Relaxed structures from a DFT study of Mg on Sn's site in SnO2 (P42/mnm)

They can include metastable forms, forms that only their symmetry keeps from distorting, and reference structures, such as a clean host or a free molecule. Many lattices were held, and may come from another functional. Learned potentials proposed many of the starting structures, and made any amorphous part.

A supercell with the defect (1 Mg, 80 O and 39 Sn atoms, net moment 2 μB), relaxed in HSE06:
120
Lattice="9.5191 -4.7596 -6.4013 -4.7596 -9.5191 6.4013 -9.5191 4.7596 -6.4013" pbc="T T T"
O 0.957 -0.955 -11.144
O 1.478 -3.336 -9.582
O -1.461 -1.426 -9.612
Sn 0.092 -0.089 -9.576
O -3.287 1.452 -9.623
O -3.846 -5.669 -8.002
O -0.914 -3.82 -8.003
O 3.865 -3.848 -7.992
Sn -2.377 -2.371 -8.007
Sn 2.405 -2.41 -7.994
O 0.956 -0.951 -7.955
O -3.835 -0.918 -8
O -5.672 0.924 -8.008
O -3.342 -8.037 -6.4
O -1.454 -6.198 -6.401
O 3.303 -6.23 -6.4
Sn -0.002 -4.757 -6.4
Sn 4.775 -4.787 -6.4
Sn -4.75 -4.749 -6.4
O -3.299 -3.291 -6.4
O 1.485 -3.335 -6.4
O 6.231 -3.298 -6.4
O -6.221 -1.454 -6.4
O -1.457 -1.45 -6.4
Sn -4.763 0.008 -6.4
O -8.047 1.436 -6.4
O -3.278 1.444 -6.4
Mg -9.361 4.603 -6.401
O -5.688 -8.587 -4.805
O -0.925 -8.608 -4.812
O 3.823 -8.605 -4.795
Sn -2.401 -7.156 -4.832
Sn -7.209 -7.062 -4.804
Sn 2.369 -7.146 -4.801
Sn 7.168 -7.127 -4.828
O -3.845 -5.668 -4.799
O 0.915 -5.692 -4.804
O 5.689 -5.684 -4.796
O -5.691 -3.834 -4.805
O -0.913 -3.819 -4.798
O 3.865 -3.847 -4.809
Sn -7.147 -2.376 -4.8
Sn -2.377 -2.371 -4.794
Sn 2.405 -2.41 -4.807
O 0.955 -0.951 -4.846
O -8.608 -0.934 -4.797
O -3.835 -0.918 -4.801
O -5.672 0.924 -4.793
Sn -7.146 2.379 -4.792
O -1.432 -10.997 -3.182
Sn -0.019 -9.508 -3.213
Sn 4.766 -9.499 -3.196
O 1.448 -8.064 -3.198
O -3.337 -8.049 -3.214
O 6.228 -8.045 -3.211
O -6.21 -6.221 -3.222
O -1.476 -6.222 -3.221
O 3.299 -6.223 -3.202
Sn -0.004 -4.77 -3.206
Sn 4.761 -4.77 -3.2
Sn -9.538 -4.748 -3.186
Sn -4.753 -4.739 -3.204
O -8.072 -3.303 -3.201
O -3.291 -3.285 -3.188
O 1.479 -3.336 -3.218
O -10.994 -1.463 -3.179
O -6.219 -1.464 -3.197
O -1.462 -1.426 -3.19
Sn 0.092 -0.089 -3.225
Sn -9.523 -0.011 -3.193
Sn -4.758 -0.011 -3.2
O -3.287 1.452 -3.178
O 0.957 -0.955 -1.656
Sn 2.31 -11.822 -1.595
O 0.892 -10.393 -1.587
O -5.656 -8.618 -1.624
O -0.956 -8.582 -1.615
O 3.828 -8.593 -1.595
Sn -7.117 -7.157 -1.608
Sn -2.398 -7.117 -1.609
Sn 2.372 -7.136 -1.599
O -8.58 -5.694 -1.609
O -3.854 -5.677 -1.605
O 0.91 -5.694 -1.602
O -10.445 -3.849 -1.587
O -5.697 -3.846 -1.605
O -0.916 -3.845 -1.606
Sn -11.92 -2.397 -1.568
Sn -7.15 -2.386 -1.598
Sn -2.351 -2.367 -1.571
Sn 2.373 -2.381 -1.608
O -8.604 -0.932 -1.596
O -3.829 -0.923 -1.603
O -1.434 -10.99 0.001
O 3.298 -10.976 0.001
Sn -4.762 -9.51 0.001
Sn -0.056 -9.467 0.001
O 1.439 -8.053 0.001
O -3.308 -8.049 0.001
O -10.958 -6.243 0.001
O -6.201 -6.238 0.001
O -1.467 -6.21 0.001
Sn -9.513 -4.789 0.001
Sn -4.768 -4.753 0.001
Sn 0.003 -4.758 0.001
O -8.064 -3.318 0.001
O -3.313 -3.317 0.001
O -1.469 -1.432 0.001
O 0.892 -10.393 1.59
O -5.656 -8.618 1.626
O -0.956 -8.582 1.617
Sn -7.117 -7.157 1.609
Sn -2.398 -7.117 1.611
O -8.58 -5.694 1.611
O -3.854 -5.677 1.607
O -0.917 -3.846 1.608
O -1.432 -10.996 3.184
O -3.338 -8.048 3.216
O -6.211 -6.221 3.224
O -5.688 -8.587 4.807

A supercell with the defect (1 Mg, 80 O and 39 Sn atoms), relaxed in HSE06:
120
Lattice="9.5191 -4.7596 -6.4013 -4.7596 -9.5191 6.4013 -9.5191 4.7596 -6.4013" pbc="T T T"
O 0.934 -0.906 -11.21
O 1.469 -3.297 -9.612
O -1.445 -1.482 -9.605
Sn 0.001 -0.001 -9.608
O -3.332 1.438 -9.6
O -3.964 -5.53 -7.985
O -0.91 -3.837 -8.011
O 3.834 -3.847 -8.021
Sn -2.355 -2.388 -7.987
Sn 2.396 -2.368 -8.011
O -3.77 -0.911 -8.018
O 0.931 -0.922 -8.011
O -5.699 0.856 -7.962
O -5.663 -3.025 -7.306
O -5.972 -1.848 -6.476
O -3.341 -8.007 -6.416
O -1.493 -6.181 -6.414
O 3.306 -6.227 -6.398
Sn 4.753 -4.761 -6.406
Sn 0.009 -4.75 -6.395
O -3.211 -3.334 -6.358
O 1.461 -3.289 -6.411
O 6.227 -3.302 -6.404
O -1.435 -1.448 -6.39
Sn -4.668 -0.023 -6.428
O -3.274 1.449 -6.397
O -8.091 1.481 -6.393
Sn -4.769 -4.681 -6.295
O -5.722 0.818 -4.866
O -5.686 -8.588 -4.806
O -0.953 -8.612 -4.822
Sn -7.154 -7.141 -4.793
Sn -2.379 -7.138 -4.8
Sn 2.379 -7.141 -4.754
Sn 7.139 -7.128 -4.806
O -3.834 -5.675 -4.778
O 0.899 -5.688 -4.809
O 5.698 -5.675 -4.816
O -0.892 -3.824 -4.785
O 3.844 -3.823 -4.819
Sn -7.233 -2.489 -4.791
Sn -2.337 -2.378 -4.777
Sn 2.385 -2.378 -4.804
O -8.562 -0.907 -4.82
O -3.808 -0.927 -4.803
O 0.939 -0.899 -4.789
Sn -7.13 2.374 -4.815
O -5.723 -3.877 -4.688
Sn 4.865 -9.6 -3.333
O -1.429 -11.001 -3.224
Sn 0.023 -9.512 -3.216
O -3.313 -8.054 -3.206
O 1.466 -8.131 -3.247
O 6.181 -8.059 -3.186
O -6.211 -6.242 -3.19
O -1.464 -6.219 -3.207
O 3.29 -6.225 -3.225
Sn -9.534 -4.796 -3.177
Sn -4.743 -4.781 -3.164
Sn 0.01 -4.761 -3.184
Sn 4.706 -4.815 -3.212
O -8.114 -3.316 -3.15
O -3.306 -3.294 -3.198
O 1.459 -3.289 -3.206
O -6.246 -1.487 -3.234
O -11.011 -1.424 -3.193
O -1.455 -1.433 -3.188
Sn -9.497 0.004 -3.211
Sn -4.779 -0.023 -3.221
O -3.3 1.462 -3.212
Mg 2.112 -7.104 -1.681
Sn 2.37 -11.889 -1.594
O 0.914 -10.459 -1.601
O -5.68 -8.609 -1.602
O -0.94 -8.628 -1.615
Sn -7.145 -7.161 -1.611
Sn -2.36 -7.157 -1.607
O -8.6 -5.699 -1.588
O -3.821 -5.695 -1.59
O 0.883 -5.608 -1.588
O -10.467 -3.841 -1.592
O -5.685 -3.839 -1.6
O -0.962 -3.809 -1.604
Sn -11.9 -2.362 -1.592
Sn -7.141 -2.374 -1.586
Sn -2.391 -2.37 -1.597
Sn 2.374 -2.407 -1.592
O -8.603 -0.921 -1.601
O -3.849 -0.921 -1.613
O 0.935 -0.901 -1.599
Sn 4.757 -14.273 -0.003
O -1.452 -10.972 -0.002
O 3.28 -10.897 -0.007
Sn -4.747 -9.515 0
Sn 0.009 -9.514 0.002
O -3.289 -8.078 -0.007
O 1.356 -8.041 0.038
O -10.966 -6.235 -0.009
O -6.212 -6.222 -0.008
O -1.45 -6.242 0.004
Sn -9.515 -4.757 0
Sn -4.766 -4.757 -0.032
Sn -0.022 -4.754 -0.019
O -8.05 -3.309 0.009
O -3.312 -3.298 0.007
O -1.461 -1.446 -0.001
O -3.794 -5.726 1.522
O 0.914 -10.453 1.62
O -5.666 -8.571 1.608
O -0.957 -8.645 1.638
Sn -2.347 -7.179 1.591
Sn -7.134 -7.126 1.6
O -8.614 -5.718 1.579
O -5.648 -3.868 1.6
O -0.939 -3.851 1.602
O -1.454 -11.006 3.221
Sn -4.758 -9.507 3.209
O -3.346 -7.988 3.221
O -6.216 -6.149 3.219
O -5.684 -8.571 4.802
